Relaxed point defects in Rb2SbH (I4mm)

Each is one defect in a periodic cell, named by the atoms that it adds and removes. Nearby atoms may have rearranged, and its site needn't be the most stable one. Unless it was free, the lattice is the bulk crystal's, which may come from another functional.

One H vacancy (H22Rb46Sb23, charge -1), relaxed in r2SCAN+rVV10:
91
Lattice="-3.1357 -9.4071 -12.465 -3.1357 -15.6785 4.155 -15.6785 3.1357 -4.155" pbc="T T T"
Rb -18.811 -9.327 -14.581
Rb -15.757 -6.272 -14.582
Sb -15.687 -15.685 -12.504
Sb -15.662 -9.417 -12.468
Sb -9.41 -9.402 -12.499
Sb -3.141 -9.402 -12.46
H -15.682 -15.684 -10.753
H -15.691 -21.952 -10.748
H -9.404 -15.677 -10.749
H -15.648 -9.431 -10.715
H -9.395 -9.406 -10.749
H -15.653 -3.111 -10.714
Rb -12.532 -21.969 -10.405
Rb -15.696 -18.839 -10.4
Rb -9.387 -18.828 -10.406
Rb -18.832 -15.702 -10.392
Rb -12.539 -15.684 -10.405
Rb -6.253 -15.659 -10.404
Rb -15.68 -12.554 -10.385
Rb -9.38 -12.526 -10.405
Rb -18.81 -9.405 -10.415
Rb -12.528 -9.406 -10.397
Rb -6.189 -9.406 -10.427
Rb -15.678 -6.272 -10.423
Rb -9.389 -6.284 -10.403
Sb -12.534 -18.825 -8.35
Sb -12.543 -6.274 -8.353
Sb -18.804 -18.802 -8.311
Sb -6.275 -18.81 -8.349
Sb -6.286 -12.558 -8.311
Sb -18.813 -12.545 -8.337
Sb -12.535 -12.542 -8.341
Sb -6.292 -6.263 -8.316
H -12.541 -18.818 -6.599
H -6.273 -18.826 -6.598
H -6.297 -12.573 -6.558
H -18.815 -12.544 -6.588
H -12.54 -12.546 -6.59
H -12.544 -6.268 -6.602
H -6.3 -6.246 -6.563
Rb -6.269 -22.031 -6.27
Rb -15.667 -18.835 -6.252
Rb -12.524 -15.687 -6.255
Rb -12.528 -9.401 -6.261
Rb -6.267 -9.406 -6.271
Rb -3.134 -6.287 -6.279
Rb -15.678 -6.245 -6.27
Rb -12.561 -3.121 -6.251
Rb -6.297 -3.123 -6.252
Rb -9.392 -18.835 -6.247
Rb -18.812 -15.669 -6.212
Rb -6.27 -15.688 -6.23
Rb -15.683 -12.542 -6.214
Rb -9.412 -12.548 -6.237
Rb -9.424 -6.261 -6.246
Rb -15.679 0.123 -6.232
Sb -15.647 -15.705 -4.219
Sb -9.406 -15.68 -4.189
Sb -15.647 -9.372 -4.226
Sb -9.408 -9.409 -4.197
Sb -3.132 -9.407 -4.202
Sb -3.165 -3.165 -4.225
Sb -15.676 -3.131 -4.192
Sb -9.421 -3.122 -4.19
H -15.684 -15.667 -2.473
H -15.687 -9.409 -2.479
H -3.135 -9.405 -2.451
H -3.128 -3.126 -2.478
H -9.414 -15.68 -2.439
H -9.412 -9.409 -2.447
H -15.678 -3.122 -2.442
H -9.412 -3.128 -2.44
Rb -12.559 -15.661 -2.092
Rb -6.272 -15.681 -2.065
Rb -15.802 -12.54 -2.073
Rb -9.43 -12.545 -2.102
Rb -3.137 -12.543 -2.072
Rb -12.561 -9.427 -2.091
Rb -6.266 -9.385 -2.116
Rb -15.697 -6.28 -2.096
Rb -9.41 -6.268 -2.102
Rb -3.112 -6.256 -2.106
Rb -12.562 -3.115 -2.094
Rb -6.258 -3.109 -2.096
Rb -9.425 0.018 -2.092
Sb -6.304 -12.519 -0.069
Sb -12.545 -12.547 -0.032
Sb -6.261 -6.255 -0.034
H -6.272 -12.552 1.678
Rb -6.148 -15.677 2.078
Rb -3.136 -12.665 2.08

One interstitial H atom (H24Rb46Sb23, charge -1), relaxed in r2SCAN+rVV10:
93
Lattice="-3.1357 -9.4071 -12.465 -3.1357 -15.6785 4.155 -15.6785 3.1357 -4.155" pbc="T T T"
Rb -18.806 -9.317 -14.464
Rb -15.756 -6.276 -14.475
Sb -15.679 -15.692 -12.522
Sb -15.575 -9.498 -12.531
Sb -9.373 -9.398 -12.492
H -15.683 -15.677 -10.772
H -15.702 -9.363 -10.79
H -3.14 -9.418 -10.811
H -15.722 -3.171 -10.801
H -15.694 -21.953 -10.743
H -9.446 -15.644 -10.72
H -9.392 -9.406 -10.743
Rb -18.811 -9.098 -10.49
Rb -15.99 -6.272 -10.489
Rb -12.546 -21.951 -10.387
Rb -15.655 -18.816 -10.422
Rb -9.4 -18.817 -10.408
Rb -12.575 -15.652 -10.393
Rb -6.28 -15.716 -10.417
Rb -18.814 -15.627 -10.418
Rb -15.702 -12.534 -10.401
Rb -9.454 -12.517 -10.405
Rb -12.551 -9.391 -10.397
Rb -9.453 -6.267 -10.411
Rb -6.197 -9.413 -10.322
Sb -12.526 -18.801 -8.359
Sb -18.713 -18.713 -8.385
Sb -6.361 -12.644 -8.399
Sb -18.821 -12.456 -8.363
Sb -12.607 -6.283 -8.357
Sb -6.377 -6.183 -8.391
Sb -6.263 -18.839 -8.343
Sb -12.572 -12.526 -8.32
H -3.133 -9.413 -7.252
H -6.247 -12.523 -6.655
H -12.545 -18.812 -6.609
H -6.271 -18.833 -6.596
H -18.819 -12.54 -6.612
H -12.542 -12.543 -6.57
H -12.54 -6.276 -6.606
H -6.238 -6.314 -6.65
Rb -9.388 -18.775 -6.262
Rb -18.831 -15.656 -6.266
Rb -6.25 -15.661 -6.254
Rb -9.391 -12.513 -6.258
Rb -5.954 -9.416 -6.34
Rb -3.136 -6.594 -6.339
Rb -9.422 -6.3 -6.27
Rb -12.546 -3.155 -6.251
Rb -6.245 -3.149 -6.264
Rb -6.275 -22.029 -6.168
Rb -15.682 -18.835 -6.25
Rb -12.543 -15.671 -6.247
Rb -15.704 -12.529 -6.239
Rb -12.539 -9.401 -6.24
Rb -15.665 -6.27 -6.194
Rb -15.69 -0.022 -6.239
Sb -15.683 -15.691 -4.188
Sb -9.398 -15.641 -4.186
Sb -9.352 -9.406 -4.215
Sb -9.385 -3.153 -4.205
Sb -3.136 -3.197 -4.213
Sb -15.647 -9.426 -4.148
Sb -15.656 -3.106 -4.142
Sb -3.141 -9.399 -3.909
H -9.403 -9.407 -2.462
H -9.409 -3.134 -2.454
H -3.134 -3.141 -2.461
H -15.675 -15.678 -2.437
H -9.412 -15.685 -2.435
H -15.645 -9.44 -2.397
H -15.648 -3.089 -2.392
Rb -12.538 -15.685 -2.095
Rb -6.266 -15.68 -2.09
Rb -15.67 -12.564 -2.069
Rb -9.397 -12.526 -2.091
Rb -12.5 -9.419 -2.104
Rb -6.286 -9.41 -2.05
H -3.143 -9.407 -2.124
Rb -15.682 -6.276 -2.097
Rb -9.394 -6.283 -2.111
Rb -12.516 -3.152 -2.096
Rb -6.258 -3.144 -2.096
Rb -9.363 -0.007 -2.098
Rb -3.136 -12.548 -2.026
Rb -3.135 -6.266 -2.044
Sb -18.82 -12.55 -0.089
Sb -6.295 -12.568 0.002
Sb -12.546 -12.55 -0.027
Sb -6.309 -6.255 -0.006
H -6.306 -12.581 1.753
Rb -6.275 -15.724 2.061
Rb -3.138 -12.54 2.073
